Relaxed surfaces of SbSnSc2Te2 (P-4m2)

Miller indices refer to the conventional cell with roughly a = 4.2 Å, c = 8.8 Å. A slab's termination, or an adsorbate's site, needn't be the most stable one. Unless it was free, the lattice is the bulk crystal's, which may come from another functional.

A (001) slab (2 Sb, 4 Sc, 2 Sn and 4 Te atoms), relaxed in r2SCAN+rVV10:
12
Lattice="4.1101 0 0 0 4.1101 0 0 0 30.4845" pbc="T T F"
Te 0 2.055 7.346
Sc 2.055 0 8.354
Sb 0 0 10.811
Sn 2.055 2.055 10.78
Sc 0 2.055 13.257
Te 2.055 0 14.155
Te 0 2.055 16.33
Sc 2.055 0 17.227
Sb 0 0 19.674
Sn 2.055 2.055 19.705
Sc 0 2.055 22.13
Te 2.055 0 23.138

A (110) slab (10 Sb, 20 Sc, 10 Sn and 20 Te atoms), relaxed in r2SCAN+rVV10:
60
Lattice="5.8126 0 0 0 17.7647 0 0 0 29.4314" pbc="T T F"
Sb 2.581 17.18 7.231
Sn 0.169 0.894 7.393
Te 4.273 5.582 8.791
Te 1.538 12.144 8.773
Te 4.472 14.436 8.836
Te 1.425 3.333 8.854
Sc 1.528 15.148 9.146
Sc 4.281 2.591 9.214
Sc 1.365 6.304 9.277
Sc 4.437 11.522 9.263
Sb 5.805 8.888 9.992
Sn 2.904 17.76 10.112
Sn 2.9 8.882 10.204
Sb 5.807 17.738 10.269
Sc 1.439 2.389 11.802
Sc 4.324 6.44 11.779
Sc 1.485 11.311 11.766
Sc 4.367 15.335 11.764
Te 4.331 3.357 11.911
Te 1.415 5.49 11.917
Te 4.395 12.248 11.926
Te 1.487 14.395 11.89
Sb 2.893 8.862 13.12
Sn 5.8 8.872 13.102
Sn 5.791 0.005 13.236
Sb 2.89 17.749 13.254
Sc 4.343 2.386 14.689
Te 1.434 3.287 14.71
Te 4.337 5.578 14.682
Sc 1.431 6.464 14.705
Sc 4.374 11.268 14.69
Te 1.471 12.169 14.67
Te 4.38 14.46 14.698
Sc 1.474 15.347 14.674
Sb 0.014 8.867 16.125
Sn 2.926 8.887 16.144
Sb 0.012 17.744 16.26
Sn 2.917 17.754 16.277
Te 4.322 3.365 17.454
Te 1.417 5.513 17.49
Te 4.386 12.239 17.468
Te 1.489 14.372 17.463
Sc 1.42 2.429 17.614
Sc 4.35 6.453 17.615
Sc 1.465 11.271 17.578
Sc 4.393 15.323 17.601
Sb 2.91 8.856 19.111
Sn 0.005 0 19.176
Sn 0 8.877 19.268
Sb 2.912 0.006 19.388
Sc 4.28 2.64 20.117
Sc 1.54 15.186 20.103
Sc 1.377 6.265 20.234
Sc 4.436 11.474 20.166
Te 4.244 5.554 20.544
Te 1.479 12.215 20.526
Te 1.366 3.262 20.606
Te 4.444 14.464 20.589
Sn 2.736 9.777 21.987
Sb 0.323 8.298 22.149

A (111) slab (5 Sb, 10 Sc, 5 Sn and 10 Te atoms), relaxed in r2SCAN+rVV10:
30
Lattice="5.8126 0 0 2.9063 9.3457 0 0 0 27.1792" pbc="T T F"
Te 4.618 1.967 7.621
Sb 5.202 8.158 7.593
Sn 8.143 8.252 7.746
Sc 1.68 1.775 7.898
Te 1.658 4.756 8.24
Sc 4.501 5.519 8.918
Sc 4.409 0.895 10.465
Te 1.534 1.788 10.633
Sb 2.901 7.538 10.698
Sn 5.812 7.574 10.651
Te 4.44 3.85 11.183
Sc 1.511 4.803 11.437
Sc 4.398 9.321 13
Te 4.41 0.906 13.316
Sn 2.91 6.634 13.59
Sb 5.817 6.634 13.59
Te 1.504 3.017 13.863
Sc 4.398 3.948 14.18
Sc 7.324 8.466 15.742
Te 1.533 0.073 15.996
Te 4.44 2.136 16.546
Sb 2.901 5.731 16.481
Sn 5.812 5.695 16.528
Sc 1.502 3.028 16.714
Sc 4.501 7.75 18.261
Te 7.47 8.513 18.939
Sc 4.586 2.148 19.281
Sn 2.33 5.017 19.433
Te 1.711 1.957 19.558
Sb 5.202 5.11 19.586

A (101) slab (8 Sb, 16 Sc, 8 Sn and 16 Te atoms), relaxed in r2SCAN+rVV10 with the first 20 atoms held:
48
Lattice="8.2202 0 0 0 9.7872 0 0 0 29.8205" pbc="T T F"
Sc 0 3.237 12.469
Sc 4.11 3.237 12.469
Sc 2.055 8.57 12.672
Sc 6.165 8.57 12.672
Sn 2.055 5.472 13.503
Sn 6.165 5.472 13.503
Te 2.055 1.568 13.961
Te 6.165 1.568 13.961
Te 0 8.513 14.91
Te 4.11 8.513 14.91
Sb 0 4.609 15.368
Sb 4.11 4.609 15.368
Sc 0 1.511 16.199
Sc 4.11 1.511 16.199
Sc 2.055 6.844 16.402
Sc 6.165 6.844 16.402
Sn 2.055 3.746 17.233
Sn 6.165 3.746 17.233
Te 2.055 9.629 17.691
Te 6.165 9.629 17.691
Te 0 2.109 7.476
Sb 0 7.977 7.645
Sb 4.11 8.157 7.72
Sc 0 4.825 8.963
Sc 1.862 0.41 9.052
Sc 6.358 0.41 9.052
Sc 4.11 5.149 9.13
Sn 2.021 7.216 9.507
Sn 6.199 7.216 9.507
Te 2.159 3.262 10.129
Te 6.061 3.262 10.129
Te 4.11 0.445 11.114
Te 0 0.427 11.241
Sb 0 6.328 11.611
Sb 4.11 6.441 11.691
Te 4.11 6.872 18.564
Te 0 6.792 18.985
Sb 4.11 2.747 19.384
Sb 0 2.901 19.586
Sc 4.11 9.617 19.773
Sc 0 9.69 19.798
Sc 2.267 5.113 19.913
Sc 5.953 5.113 19.913
Sn 2.137 2.404 21.679
Sn 6.083 2.404 21.679
Te 2.063 9.319 21.762
Te 6.157 9.319 21.762
Te 4.11 5.598 22.032
